Relaxed structures from a DFT study of these cases:
- tetrakis(ethylmethylamido)hafnium adsorbed on a full inhibitor layer of ethanol (bound by EtOH → C2H5O* + ½ H2; 6.7 per nm²) on bare W(110)
- the reaction Hf(NEtMe)4 → C12H31HfN4* + H* (by C-H scission; Hf(NEtMe)4 = tetrakis(ethylmethylamido)hafnium) at a full inhibitor layer of ethanol (bound by EtOH → C2H5O* + ½ H2; 6.7 per nm²) on bare W(110)
- the reaction [C2H5O]* + Hf(NEtMe)4 → NEtMe* + [C2H5O]Hf(NEtMe)3 (Hf(NEtMe)4 = tetrakis(ethylmethylamido)hafnium) at a full inhibitor layer of ethanol (bound by EtOH → C2H5O* + ½ H2; 6.7 per nm²) on bare W(110)
- the reaction Hf(NEtMe)4 → Hf(NEtMe)3* + NEtMe* (Hf(NEtMe)4 = tetrakis(ethylmethylamido)hafnium) at a full inhibitor layer of ethanol (bound by EtOH → C2H5O* + ½ H2; 6.7 per nm²) on bare W(110)
- tetrakis(ethylmethylamido)hafnium adsorbed on a full inhibitor layer of ethanol (bound by EtOH → C2H5O* + ½ H2; 6.7 per nm²), less one molecule per cell, on bare W(110)
- the reaction Hf(NEtMe)4 → C12H31HfN4* + H* (by C-H scission; Hf(NEtMe)4 = tetrakis(ethylmethylamido)hafnium) at a full inhibitor layer of ethanol (bound by EtOH → C2H5O* + ½ H2; 6.7 per nm²), less one molecule per cell, on bare W(110)
- the reaction [C2H5O]* + Hf(NEtMe)4 → NEtMe* + [C2H5O]Hf(NEtMe)3 (Hf(NEtMe)4 = tetrakis(ethylmethylamido)hafnium) at a full inhibitor layer of ethanol (bound by EtOH → C2H5O* + ½ H2; 6.7 per nm²), less one molecule per cell, on bare W(110)
- the reaction Hf(NEtMe)4 → Hf(NEtMe)3* + NEtMe* (Hf(NEtMe)4 = tetrakis(ethylmethylamido)hafnium) at a full inhibitor layer of ethanol (bound by EtOH → C2H5O* + ½ H2; 6.7 per nm²), less one molecule per cell, on bare W(110)

They can include metastable forms and reference structures, such as a clean host or a free molecule. Learned potentials proposed many of the starting structures, and made any amorphous part.

A slab (C32H82HfN4O10W84), relaxed in r2SCAN+rVV10 with the first 42 atoms held:
213
Lattice="12.9382 0 0 -5.9863 11.47 0 0 0 32.5" pbc="T T F"
W 3.862 0.273 6
W 11.586 0.819 6
W 6.373 1.365 6
W 1.159 1.912 6
W 8.883 2.458 6
W 3.669 3.004 6
W -1.545 3.55 6
W 6.179 4.096 6
W 0.965 4.643 6
W 8.69 5.189 6
W 3.476 5.735 6
W -1.738 6.281 6
W 5.986 6.827 6
W 0.772 7.374 6
W 8.497 7.92 6
W 3.283 8.466 6
W -1.931 9.012 6
W 5.793 9.558 6
W 0.579 10.104 6
W -4.635 10.651 6
W 3.09 11.197 6
W 0 0 8.235
W 7.724 0.546 8.235
W 2.51 1.092 8.235
W 10.235 1.639 8.235
W 5.021 2.185 8.235
W -0.193 2.731 8.235
W 7.531 3.277 8.235
W 2.317 3.823 8.235
W 10.042 4.37 8.235
W 4.828 4.916 8.235
W -0.386 5.462 8.235
W 7.338 6.008 8.235
W 2.124 6.554 8.235
W -3.09 7.101 8.235
W 4.635 7.647 8.235
W -0.579 8.193 8.235
W 7.145 8.739 8.235
W 1.931 9.285 8.235
W -3.283 9.832 8.235
W 4.441 10.378 8.235
W -0.772 10.924 8.235
W 6.371 1.366 10.444
W 6.194 4.113 10.445
W 3.278 8.466 10.447
W 3.866 0.276 10.477
W 11.567 0.8 10.475
W 1.158 1.91 10.453
W 8.899 2.478 10.452
W 3.671 3.017 10.492
W -1.543 3.558 10.489
W 0.971 4.653 10.46
W 8.71 5.224 10.475
W 3.48 5.745 10.492
W -1.728 6.291 10.503
W 5.989 6.824 10.493
W 0.754 7.355 10.479
W 8.505 7.904 10.5
W -1.931 9 10.504
W 5.781 9.535 10.496
W 0.559 10.078 10.462
W -4.638 10.649 10.453
W 3.093 11.204 10.462
W 7.722 0.574 12.527
W -0.205 2.703 12.511
W 7.536 3.272 12.548
W 0.048 0.022 12.626
W 5.112 2.215 12.644
W 10.093 4.337 12.633
W 2.174 6.511 12.556
W 7.104 8.775 12.629
W 1.872 9.34 12.623
W -3.201 9.874 12.608
W 2.432 1.048 12.65
W 2.35 3.735 12.677
W 4.924 4.887 12.69
W 7.322 6.019 12.727
W -0.57 8.143 12.743
W 4.31 10.4 12.658
W -0.775 11.042 12.67
W 10.183 1.649 12.839
W -3.124 7.115 12.768
W 4.61 7.75 12.796
W -0.35 5.45 12.859
O 3.181 5.143 14.03
H 6.171 5.303 14.019
O -2.287 8.634 14.19
O 5.089 0.924 14.347
O 0.753 8.855 14.345
O 6.862 10.096 14.27
O 10.335 0.023 14.439
O 2.386 2.328 14.358
O 8.421 6.835 14.382
H 10.584 4.117 14.647
C 10.36 3.01 14.665
O 4.484 7.798 14.739
O -0.064 5.186 14.794
H 0.619 1.472 15.025
H 11.346 2.633 14.966
H 7.015 0.715 15.067
H -4.319 10.786 15.079
H 2.459 11.004 15.146
H 9.039 5.076 15.216
H 2.494 8.184 15.216
H 1.145 7.066 15.299
H 3.689 9.754 15.281
C -5.122 10.081 15.335
H -2.41 10.345 15.328
C 6.063 1.183 15.365
C 1.361 2.221 15.354
H 6.251 2.263 15.407
H 0.834 3.18 15.411
C 1.42 8.116 15.39
H -4.694 9.076 15.365
C -1.993 9.343 15.442
C 3.512 10.826 15.406
C 3.137 5.068 15.471
C 8.889 6.107 15.525
H -0.911 9.453 15.458
H 5.695 6.449 15.642
H 6.297 8.084 15.632
H 8.998 1.724 15.681
H 4.141 3.184 15.707
H 8.472 3.373 15.663
H 2.155 4.676 15.723
C 9.362 2.747 15.794
H 5.222 4.579 15.762
H 3.205 6.095 15.823
H -3.078 6.526 15.776
C 5.392 7.485 15.763
H -0.867 6.74 15.854
C 4.234 4.215 16.046
C -0.625 5.679 15.986
H -1.575 5.164 16.182
H 2.494 0.9 16.624
H 7.057 5.605 16.55
H 6.737 11.427 16.603
C 5.62 0.676 16.716
C 1.925 1.829 16.704
C 7.989 6.136 16.733
C -2.47 8.738 16.743
H 1.207 9.764 16.749
C 7.206 10.446 16.665
H -0.537 11.072 16.705
H -0.99 3.325 16.788
H -3.541 8.562 16.777
C 1.105 8.679 16.762
C 3.763 11.157 16.863
H 4.7 1.17 17.032
H 11.558 1.624 17.046
H -1.966 7.81 17.004
H 6.458 9.719 16.977
H 9.491 0.705 17.145
H 2.58 2.599 17.11
H 4.159 4.245 17.136
H 1.199 6.087 17.111
H 7.755 7.15 17.063
C 4.812 7.708 17.149
H 0.104 8.429 17.113
H 4.799 10.972 17.127
N 9.88 2.955 17.162
C 0.288 5.499 17.192
C 11.294 2.65 17.336
H 0.576 4.455 17.325
H 4.456 8.73 17.272
H 1.11 1.67 17.414
H 3.978 7.034 17.358
H -4.952 10.488 17.429
H 6.401 0.896 17.451
H 1.819 8.288 17.491
H -2.231 9.466 17.527
H 3.149 10.489 17.471
H 8.5 5.626 17.552
H 6.755 3.869 17.792
H 5.579 7.521 17.906
H -0.232 5.816 18.097
H -2.382 5.718 18.286
H -1.355 2.762 18.399
H 5.442 2.882 18.386
C 6.31 3.472 18.713
H 11.228 0.453 18.953
Hf 9.252 2.967 19.103
H 5.059 5.213 19.065
C -2.656 5.949 19.317
H -3.25 6.879 19.3
N 7.267 2.583 19.358
C 5.838 4.641 19.575
H 5.844 1.076 19.76
H 6.67 5.314 19.787
N 9.533 4.852 19.888
H -1.728 6.17 19.863
C 11.176 0.598 20.033
H -0.023 1.891 20.137
H 0.349 0.164 20.251
C 6.637 1.647 20.267
N 10.164 1.599 20.323
C -0.364 0.937 20.548
H 5.427 4.292 20.525
H 4.877 11.099 20.454
H 7.371 0.932 20.642
H 6.173 2.137 21.136
C 9.02 5.176 21.21
H 8.436 6.112 21.162
H 8.306 4.399 21.509
H -0.336 1.012 21.636
C 9.832 1.651 21.736
H 9.026 2.368 21.921
H 9.478 0.673 22.097
H -2.185 6.161 22.089
H -2.238 4.414 22.343
C 10.09 5.318 22.29
H 10.677 1.95 22.369
H 9.631 5.486 23.267

A slab (C20H50O10W84), relaxed in r2SCAN+rVV10 with the first 42 atoms held:
164
Lattice="12.9382 0 0 -5.9863 11.47 0 0 0 25" pbc="T T F"
W 3.862 0.273 6
W 11.586 0.819 6
W 6.373 1.365 6
W 1.159 1.912 6
W 8.883 2.458 6
W 3.669 3.004 6
W -1.545 3.55 6
W 6.179 4.096 6
W 0.965 4.643 6
W 8.69 5.189 6
W 3.476 5.735 6
W -1.738 6.281 6
W 5.986 6.827 6
W 0.772 7.374 6
W 8.497 7.92 6
W 3.283 8.466 6
W -1.931 9.012 6
W 5.793 9.558 6
W 0.579 10.104 6
W -4.635 10.651 6
W 3.09 11.197 6
W 0 0 8.235
W 7.724 0.546 8.235
W 2.51 1.092 8.235
W 10.235 1.639 8.235
W 5.021 2.185 8.235
W -0.193 2.731 8.235
W 7.531 3.277 8.235
W 2.317 3.823 8.235
W 10.042 4.37 8.235
W 4.828 4.916 8.235
W -0.386 5.462 8.235
W 7.338 6.008 8.235
W 2.124 6.554 8.235
W -3.09 7.101 8.235
W 4.635 7.647 8.235
W -0.579 8.193 8.235
W 7.145 8.739 8.235
W 1.931 9.285 8.235
W -3.283 9.832 8.235
W 4.441 10.378 8.235
W -0.772 10.924 8.235
W 1.164 1.915 10.449
W 8.896 2.473 10.434
W 6.193 4.115 10.449
W -4.64 10.651 10.448
W 3.867 0.279 10.481
W 11.572 0.81 10.475
W 6.37 1.369 10.457
W 3.676 3.014 10.503
W -1.532 3.568 10.478
W 0.973 4.654 10.466
W 8.708 5.212 10.478
W 3.484 5.75 10.495
W -1.732 6.305 10.493
W 5.982 6.826 10.488
W 0.754 7.359 10.474
W 8.496 7.903 10.499
W 3.279 8.461 10.464
W -1.938 9.001 10.497
W 5.767 9.528 10.516
W 0.563 10.077 10.465
W 3.089 11.189 10.468
W 7.727 0.559 12.526
W -0.226 2.7 12.549
W 0.065 0.034 12.616
W 7.553 3.273 12.582
W 10.063 4.347 12.577
W 2.176 6.532 12.563
W 7.112 8.753 12.626
W -3.218 9.857 12.606
W 2.43 1.048 12.651
W 10.241 1.646 12.704
W 5.126 2.215 12.67
W 2.336 3.739 12.671
W 4.913 4.927 12.65
W 7.335 5.988 12.703
W -0.59 8.149 12.728
W 1.885 9.33 12.656
W 4.289 10.386 12.684
W -0.787 11.035 12.661
W -0.358 5.455 12.833
W -3.135 7.102 12.766
W 4.626 7.719 12.895
O 3.162 5.16 14.03
O -2.292 8.6 14.163
O 6.768 10.138 14.22
O 10.403 0.296 14.315
O 2.4 2.343 14.347
O 0.64 8.865 14.331
O 5.076 0.848 14.358
O 8.494 6.478 14.437
O -0.05 5.127 14.74
O 4.59 7.797 14.832
H 9.53 4.732 14.859
H 0.601 1.544 14.998
H 1.524 7.162 15.097
H -4.565 10.962 15.204
H 2.61 11.45 15.237
H 6.691 1.722 15.318
C 1.37 2.256 15.342
H 0.683 11.418 15.282
C 6.045 0.84 15.417
H 0.881 3.23 15.411
C 8.934 5.514 15.384
C 0.969 8.041 15.45
H -2.702 10.186 15.402
C 7.558 10.258 15.41
C 9.631 0.229 15.506
H 7.195 4.253 15.497
C 3.14 5.119 15.478
H 5.937 6.434 15.542
C -2.148 9.247 15.461
H 9.305 2.34 15.638
H 5.216 4.628 15.648
H 6.449 8.091 15.646
H 8.008 9.281 15.607
H -1.093 9.508 15.557
H 4.142 3.233 15.658
H 2.156 4.755 15.766
H 3.244 6.153 15.805
C 5.582 7.439 15.774
H -1.502 4.217 15.856
C -0.852 5.106 15.89
H -1.506 5.978 15.869
H 0.034 7.669 15.88
C 4.256 4.259 16.003
H 2.728 9.108 16.016
H 9.61 6.018 16.072
H 4.031 10.869 16.105
C 7.854 4.813 16.167
C 9.69 1.533 16.267
H 12.289 0.228 16.391
H -3.631 8.062 16.498
C 1.776 8.817 16.46
H 2.473 0.892 16.599
H 10.716 1.781 16.551
C -2.617 8.434 16.641
C 6.726 10.712 16.581
C 1.918 1.829 16.686
C 5.399 0.805 16.785
H 7.259 5.511 16.758
H 1.239 9.711 16.791
H 5.911 10.016 16.767
H 8.328 4.108 16.855
H -1.961 7.59 16.852
H -1.225 11.396 16.902
H 4.798 1.693 16.968
H 2.585 2.581 17.106
H 4.262 4.28 17.098
H 9.083 1.467 17.175
C -0.053 5.106 17.183
H 0.612 5.97 17.244
C 5.081 7.528 17.204
H 0.55 4.204 17.296
H 1.982 8.196 17.336
H 1.093 1.679 17.386
H 4.321 6.777 17.424
H 4.648 8.508 17.412
H 6.183 0.759 17.546
H -2.612 9.084 17.522
H -5.589 10.763 17.478
H 5.915 7.374 17.894
H -0.744 5.15 18.029

A slab (C30H77HfN4O9W84), relaxed in r2SCAN+rVV10 with the first 42 atoms held:
205
Lattice="12.9382 0 0 -5.9863 11.47 0 0 0 32.5" pbc="T T F"
W 3.862 0.273 6
W 11.586 0.819 6
W 6.373 1.365 6
W 1.159 1.912 6
W 8.883 2.458 6
W 3.669 3.004 6
W -1.545 3.55 6
W 6.179 4.096 6
W 0.965 4.643 6
W 8.69 5.189 6
W 3.476 5.735 6
W -1.738 6.281 6
W 5.986 6.827 6
W 0.772 7.374 6
W 8.497 7.92 6
W 3.283 8.466 6
W -1.931 9.012 6
W 5.793 9.558 6
W 0.579 10.104 6
W -4.635 10.651 6
W 3.09 11.197 6
W 0 0 8.235
W 7.724 0.546 8.235
W 2.51 1.092 8.235
W 10.235 1.639 8.235
W 5.021 2.185 8.235
W -0.193 2.731 8.235
W 7.531 3.277 8.235
W 2.317 3.823 8.235
W 10.042 4.37 8.235
W 4.828 4.916 8.235
W -0.386 5.462 8.235
W 7.338 6.008 8.235
W 2.124 6.554 8.235
W -3.09 7.101 8.235
W 4.635 7.647 8.235
W -0.579 8.193 8.235
W 7.145 8.739 8.235
W 1.931 9.285 8.235
W -3.283 9.832 8.235
W 4.441 10.378 8.235
W -0.772 10.924 8.235
W 3.868 0.274 10.49
W 11.575 0.805 10.488
W 6.368 1.385 10.477
W 1.158 1.91 10.458
W 8.883 2.465 10.457
W 3.671 3.015 10.488
W -1.547 3.542 10.479
W 6.183 4.096 10.477
W 0.962 4.645 10.467
W 8.701 5.192 10.484
W 3.491 5.771 10.467
W -1.727 6.294 10.471
W 5.998 6.837 10.462
W 0.767 7.375 10.481
W 8.506 7.906 10.47
W 3.287 8.484 10.473
W -1.929 9.007 10.479
W 5.768 9.522 10.524
W 0.57 10.091 10.468
W -4.645 10.637 10.456
W 3.093 11.19 10.483
W 7.711 0.583 12.522
W 0.073 0.046 12.61
W 2.421 1.011 12.594
W -0.249 2.679 12.637
W 2.397 3.853 12.631
W 10.06 4.38 12.562
W 4.826 4.947 12.559
W 2.144 6.503 12.566
W 7.118 8.653 12.592
W -3.223 9.845 12.643
W 10.249 1.677 12.714
W 7.471 3.275 12.698
W -0.322 5.459 12.697
W 7.369 6.03 12.672
W -3.085 7.101 12.688
W -0.536 8.144 12.673
W 1.927 9.346 12.68
W -0.826 10.939 12.669
W 5.075 2.181 12.777
W 4.319 10.397 12.756
W 4.588 7.626 12.902
O 3.057 2.379 14.039
O 6.328 10.084 13.996
O 0.025 3.99 14.267
O 7.272 4.684 14.334
O -3.447 8.559 14.313
O 0.683 8.829 14.333
O 10.323 0.36 14.359
O 5.136 0.751 14.371
O 4.577 7.608 14.82
H 7.006 0.306 15.084
H 1.392 7.054 15.128
H -1.777 3.783 15.239
H 9.088 4.644 15.327
H -1.655 8.955 15.259
C 6.102 0.836 15.415
C 2.76 2.216 15.441
C 6.575 9.883 15.413
H 2.67 11.25 15.406
H 1.669 2.22 15.528
C -0.703 3.818 15.481
C 8.051 4.979 15.492
H 5.143 5.735 15.455
C 0.99 8.028 15.47
C -2.717 8.832 15.512
H 7.319 9.083 15.495
C 9.647 0.2 15.599
H 6.371 1.888 15.558
H 8.085 6.068 15.602
H 3.133 1.229 15.725
H 9.101 2.262 15.71
H -4.91 11.439 15.657
C 4.626 6.632 15.829
H 5.641 9.517 15.834
H -0.433 2.84 15.898
H 3.007 4.286 15.916
H -0.63 5.889 15.949
H 2.905 8.9 15.866
H -3.067 9.795 15.905
H 12.348 0.485 15.955
H 0.049 7.816 15.991
H 4.47 3.319 16.142
H 3.593 6.334 16.058
H -2.651 6.766 16.075
C 7.07 11.136 16.085
H 4.206 10.923 16.187
C 3.382 3.317 16.253
C 9.553 1.503 16.353
C -0.395 4.942 16.436
C 1.966 8.717 16.391
C -2.91 7.727 16.524
H -0.728 10.668 16.533
H 7.425 3.26 16.647
C 5.583 0.228 16.699
H 10.539 1.858 16.662
C 7.46 4.346 16.733
H 0.661 4.948 16.72
H 1.56 9.664 16.753
H 6.448 4.708 16.907
H 6.352 7.387 16.892
H -3.945 7.68 16.87
H 4.745 0.8 17.104
C 5.301 7.159 17.081
H 8.937 1.376 17.248
H 7.207 10.941 17.152
H 3.128 3.187 17.311
H -1.004 4.862 17.34
H 2.168 8.076 17.255
H -2.267 7.891 17.393
H 4.804 8.065 17.435
H 6.377 0.224 17.451
H 8.071 4.598 17.605
H 5.25 6.414 17.878
H -3.324 11.287 17.983
H -0.451 2.825 18.19
H 2.851 5.532 18.227
H 1.039 1.9 18.396
H 4.849 4.094 18.497
H -3.811 9.665 18.499
H -0.509 1.148 18.764
C 0.048 2.092 18.839
H -2.18 10.246 18.835
C -3.229 10.545 18.78
H 0.592 5.007 19.214
C 2.71 5.443 19.319
H 0.978 6.729 19.309
C 4.582 3.981 19.558
C 1.262 5.738 19.668
N 3.156 4.142 19.778
H 3.355 6.223 19.762
H 10.465 1.644 19.899
H 4.923 2.988 19.864
H -4.787 11.359 20.014
H 5.166 4.727 20.12
C -3.722 11.12 20.103
H 5.012 0.311 20.177
N 0.176 2.577 20.2
H -1.452 3.901 20.166
N 2.973 0.841 20.539
Hf 2.118 2.683 20.775
C -1.065 3.06 20.769
H 1.104 5.712 20.751
C 10.781 2 20.881
H -3.649 10.342 20.883
C 4.321 0.564 20.994
H 9.901 2.411 21.381
H 11.133 1.14 21.456
H 4.739 1.433 21.513
H -1.65 11.197 21.71
H -0.844 3.464 21.761
H 3.065 5.152 22.317
N 2.188 3.286 22.731
H 0.334 1.263 22.8
H 1.928 0.525 22.994
C 2.72 4.564 23.169
C 1.179 1.149 23.486
H 1.963 5.153 23.708
C 1.755 2.5 23.873
H 3.571 4.434 23.855
H 0.821 0.618 24.369
H 0.999 3.068 24.44
H 2.598 2.35 24.569

A slab (C30H77HfN4O9W84), relaxed in r2SCAN+rVV10 with the first 42 atoms held:
205
Lattice="12.9382 0 0 -5.9863 11.47 0 0 0 32.5" pbc="T T F"
W 3.862 0.273 6
W 11.586 0.819 6
W 6.373 1.365 6
W 1.159 1.912 6
W 8.883 2.458 6
W 3.669 3.004 6
W -1.545 3.55 6
W 6.179 4.096 6
W 0.965 4.643 6
W 8.69 5.189 6
W 3.476 5.735 6
W -1.738 6.281 6
W 5.986 6.827 6
W 0.772 7.374 6
W 8.497 7.92 6
W 3.283 8.466 6
W -1.931 9.012 6
W 5.793 9.558 6
W 0.579 10.104 6
W -4.635 10.651 6
W 3.09 11.197 6
W 0 0 8.235
W 7.724 0.546 8.235
W 2.51 1.092 8.235
W 10.235 1.639 8.235
W 5.021 2.185 8.235
W -0.193 2.731 8.235
W 7.531 3.277 8.235
W 2.317 3.823 8.235
W 10.042 4.37 8.235
W 4.828 4.916 8.235
W -0.386 5.462 8.235
W 7.338 6.008 8.235
W 2.124 6.554 8.235
W -3.09 7.101 8.235
W 4.635 7.647 8.235
W -0.579 8.193 8.235
W 7.145 8.739 8.235
W 1.931 9.285 8.235
W -3.283 9.832 8.235
W 4.441 10.378 8.235
W -0.772 10.924 8.235
W 3.867 0.276 10.49
W 11.584 0.813 10.493
W 6.367 1.381 10.485
W 1.162 1.911 10.462
W 8.883 2.463 10.453
W 3.672 3.009 10.485
W -1.542 3.544 10.485
W 6.183 4.091 10.48
W 0.965 4.645 10.476
W 8.694 5.19 10.479
W 3.485 5.757 10.465
W -1.732 6.287 10.459
W 5.993 6.836 10.459
W 0.76 7.361 10.484
W 8.501 7.902 10.471
W 3.282 8.473 10.485
W -1.936 9.008 10.471
W 5.772 9.525 10.52
W 0.571 10.092 10.46
W -4.644 10.639 10.456
W 3.098 11.204 10.474
W 7.713 0.572 12.524
W 10.038 4.37 12.549
W 4.836 4.963 12.549
W 0.072 0.054 12.609
W 2.435 1.011 12.596
W 2.392 3.86 12.619
W 2.091 6.498 12.623
W -0.553 8.145 12.627
W 7.117 8.653 12.594
W 1.963 9.359 12.614
W -3.221 9.843 12.648
W 10.249 1.659 12.715
W -0.239 2.689 12.675
W 7.47 3.28 12.71
W -0.37 5.394 12.71
W 7.363 6.022 12.681
W -3.087 7.101 12.682
W -0.816 10.897 12.689
W 5.082 2.158 12.795
W 4.332 10.412 12.757
W 4.604 7.617 12.865
O 3.123 2.391 14.014
O 6.305 10.087 13.979
O 1.207 8.018 14.052
O -3.427 8.543 14.319
O 10.332 0.357 14.394
O 5.126 0.685 14.39
O -0.196 4.077 14.364
O 7.311 4.683 14.356
O 4.499 7.684 14.794
H 9.205 4.956 15.126
H -1.597 8.754 15.245
H 0.887 11.459 15.189
H 8.572 0.903 15.279
H 10.997 3.427 15.255
C 2.868 2.267 15.43
C 6.453 9.94 15.412
C 9.45 0.295 15.513
C 6.051 0.654 15.475
C -1.07 4.059 15.494
C 8.161 4.882 15.476
C 1.345 8.208 15.476
C -2.67 8.775 15.503
H 6.458 1.66 15.619
H 1.785 2.341 15.552
H -1.438 5.078 15.65
H 4.902 5.853 15.641
H 6.931 8.972 15.585
H 3.13 10.727 15.644
H -4.656 11.051 15.592
H 3.189 1.264 15.714
H 6.218 7.013 15.691
H 2.403 8.411 15.662
H 0.751 9.09 15.74
H -0.136 0.55 15.773
C 5.129 6.917 15.796
H 5.445 9.903 15.824
H 3.226 4.326 15.932
H 7.911 5.851 15.92
H 1.46 6.106 15.887
H -2.892 9.79 15.853
H 8.304 2.822 16.042
H 4.669 3.306 15.971
H -0.174 6.78 16.008
C -5.669 11.054 16.002
C 3.599 3.334 16.2
H -2.778 6.749 16.208
C 0.881 6.977 16.211
C 8.015 3.773 16.491
H 10.485 1.823 16.624
H -0.067 2.517 16.628
C -2.989 7.757 16.572
H -1.024 10.635 16.598
C -0.356 3.564 16.731
C 5.425 0.14 16.755
C 10.1 0.816 16.778
H 6.984 3.699 16.845
H 0.542 4.156 16.922
H -4.041 7.806 16.865
H 10.918 0.18 17.116
H -5.62 10.928 17.087
H 4.673 0.821 17.159
C 4.676 7.369 17.17
H 3.463 3.179 17.274
H 1.013 7.109 17.289
H 3.61 7.182 17.31
H 4.857 8.437 17.31
H 8.663 3.962 17.351
H 6.211 0.025 17.509
H -2.376 7.942 17.459
H 9.351 0.86 17.573
H -1.014 3.647 17.601
H 1.994 0.946 17.833
H 5.217 6.826 17.948
H 5.139 4.492 18.213
H -3.603 10.233 18.361
H 2.853 5.227 18.522
H 1.641 2.51 18.559
C 1.633 1.435 18.748
H 0.583 1.129 18.886
H -2.015 10.428 19.109
C 5.223 4.313 19.295
C -3.065 10.205 19.311
H 5.889 3.458 19.435
H 8.02 0.888 19.514
H 5.583 1.121 19.521
C 3.015 5.163 19.612
H 5.721 5.193 19.731
H -3.135 9.185 19.698
N 2.431 1.123 19.912
N 3.925 4.07 19.899
H 3.478 6.124 19.895
H 1.01 5.846 20.003
H 1.174 4.093 20.063
C 1.673 5.036 20.312
C -3.643 11.198 20.316
C 7.537 1.303 20.402
H 7.615 2.391 20.36
C 6.077 0.858 20.468
H -4.697 10.938 20.513
H 0.06 11.225 20.52
Hf 3.585 2.381 21.016
H 8.097 0.958 21.272
H -3.115 11.08 21.273
H 1.784 5.077 21.397
N 5.309 1.434 21.559
H 0.702 1.9 22.234
N 2.519 2.768 22.695
C 5.773 1.034 22.87
H -0.142 11.408 22.954
H 6.761 1.445 23.117
C 1.159 2.439 23.069
H 0.575 3.366 23.203
H 4.155 3.991 23.197
H 5.074 1.379 23.636
C 3.179 3.688 23.602
H 2.593 4.609 23.75
H 1.605 0.662 24.218
C 1.046 1.593 24.334
H 0.003 1.346 24.539
H 3.374 3.255 24.592
H 1.438 2.117 25.207

A slab (C18H45O9W84), relaxed in r2SCAN+rVV10 with the first 42 atoms held:
156
Lattice="12.9382 0 0 -5.9863 11.47 0 0 0 25" pbc="T T F"
W 3.862 0.273 6
W 11.586 0.819 6
W 6.373 1.365 6
W 1.159 1.912 6
W 8.883 2.458 6
W 3.669 3.004 6
W -1.545 3.55 6
W 6.179 4.096 6
W 0.965 4.643 6
W 8.69 5.189 6
W 3.476 5.735 6
W -1.738 6.281 6
W 5.986 6.827 6
W 0.772 7.374 6
W 8.497 7.92 6
W 3.283 8.466 6
W -1.931 9.012 6
W 5.793 9.558 6
W 0.579 10.104 6
W -4.635 10.651 6
W 3.09 11.197 6
W 0 0 8.235
W 7.724 0.546 8.235
W 2.51 1.092 8.235
W 10.235 1.639 8.235
W 5.021 2.185 8.235
W -0.193 2.731 8.235
W 7.531 3.277 8.235
W 2.317 3.823 8.235
W 10.042 4.37 8.235
W 4.828 4.916 8.235
W -0.386 5.462 8.235
W 7.338 6.008 8.235
W 2.124 6.554 8.235
W -3.09 7.101 8.235
W 4.635 7.647 8.235
W -0.579 8.193 8.235
W 7.145 8.739 8.235
W 1.931 9.285 8.235
W -3.283 9.832 8.235
W 4.441 10.378 8.235
W -0.772 10.924 8.235
W 3.867 0.276 10.49
W 11.584 0.812 10.494
W 6.367 1.38 10.486
W 1.161 1.91 10.462
W 8.883 2.462 10.454
W 3.672 3.009 10.484
W -1.542 3.544 10.484
W 6.183 4.09 10.479
W 0.964 4.644 10.475
W 8.695 5.19 10.478
W 3.485 5.758 10.464
W -1.732 6.287 10.46
W 5.993 6.838 10.459
W 0.76 7.361 10.484
W 8.501 7.902 10.471
W 3.282 8.474 10.485
W -1.936 9.008 10.471
W 5.771 9.526 10.521
W 0.57 10.091 10.46
W -4.644 10.639 10.456
W 3.098 11.204 10.474
W 7.712 0.571 12.525
W 10.038 4.37 12.548
W 4.838 4.96 12.546
W 0.071 0.051 12.613
W 2.434 1.012 12.597
W 2.392 3.861 12.616
W 2.09 6.497 12.62
W -0.554 8.145 12.626
W 7.115 8.653 12.597
W 1.965 9.359 12.617
W -3.223 9.844 12.645
W 10.249 1.656 12.715
W -0.24 2.687 12.674
W 7.469 3.279 12.709
W -0.372 5.392 12.712
W 7.365 6.023 12.675
W -3.085 7.101 12.682
W -0.816 10.896 12.691
W 5.081 2.157 12.798
W 4.335 10.408 12.762
W 4.605 7.617 12.867
O 3.116 2.397 14.018
O 1.203 8.018 14.048
O 6.304 10.084 13.994
O 7.319 4.685 14.349
O -3.437 8.548 14.315
O 10.324 0.358 14.397
O 5.117 0.684 14.392
O -0.199 4.067 14.365
O 4.506 7.63 14.8
H 9.219 4.927 15.116
H 6.86 0.002 15.212
H 10.995 3.399 15.245
H 8.556 0.913 15.26
H -1.618 8.784 15.257
C 2.826 2.288 15.429
H 5.019 5.733 15.421
C 6.469 9.934 15.428
C 9.425 0.294 15.502
C 6.033 0.665 15.486
H 1.739 2.343 15.518
C -1.079 4.036 15.492
C 8.173 4.889 15.465
C 1.321 8.191 15.474
C -2.693 8.799 15.504
H 6.434 1.674 15.624
H 6.987 8.984 15.589
H 3.093 10.728 15.616
H -4.686 11.116 15.558
H 3.158 1.298 15.739
H -1.455 5.052 15.651
C 5.119 6.78 15.745
H 2.385 8.325 15.686
H 0.779 9.108 15.731
H -0.197 0.555 15.776
H 6.197 6.99 15.767
H -2.927 9.816 15.839
H 3.156 4.366 15.864
H 7.949 5.875 15.884
H 1.276 6.084 15.861
H 5.467 9.854 15.853
H -0.305 6.872 15.955
C -5.683 11.082 16.002
H 8.246 2.838 16.078
H 4.591 3.35 16.053
C 3.508 3.388 16.201
H -2.786 6.781 16.236
C 0.756 6.989 16.186
C 7.992 3.809 16.505
H -0.084 2.495 16.64
C -3.017 7.791 16.581
H -1.022 10.64 16.62
H 10.442 1.805 16.653
C -0.373 3.542 16.735
C 5.399 0.16 16.766
C 10.057 0.794 16.783
H 6.96 3.778 16.863
H 0.521 4.135 16.934
H -4.075 7.829 16.85
H 10.873 0.154 17.117
H 4.624 0.831 17.137
H 3.451 6.692 17.111
C 4.506 6.971 17.117
H -5.591 10.969 17.087
H 3.291 3.281 17.267
H 0.872 7.1 17.267
H 8.65 3.994 17.358
H 4.586 8.013 17.436
H 6.171 0.083 17.537
H -2.425 7.996 17.477
H 9.299 0.819 17.572
H -1.041 3.629 17.596
H 5.021 6.345 17.852
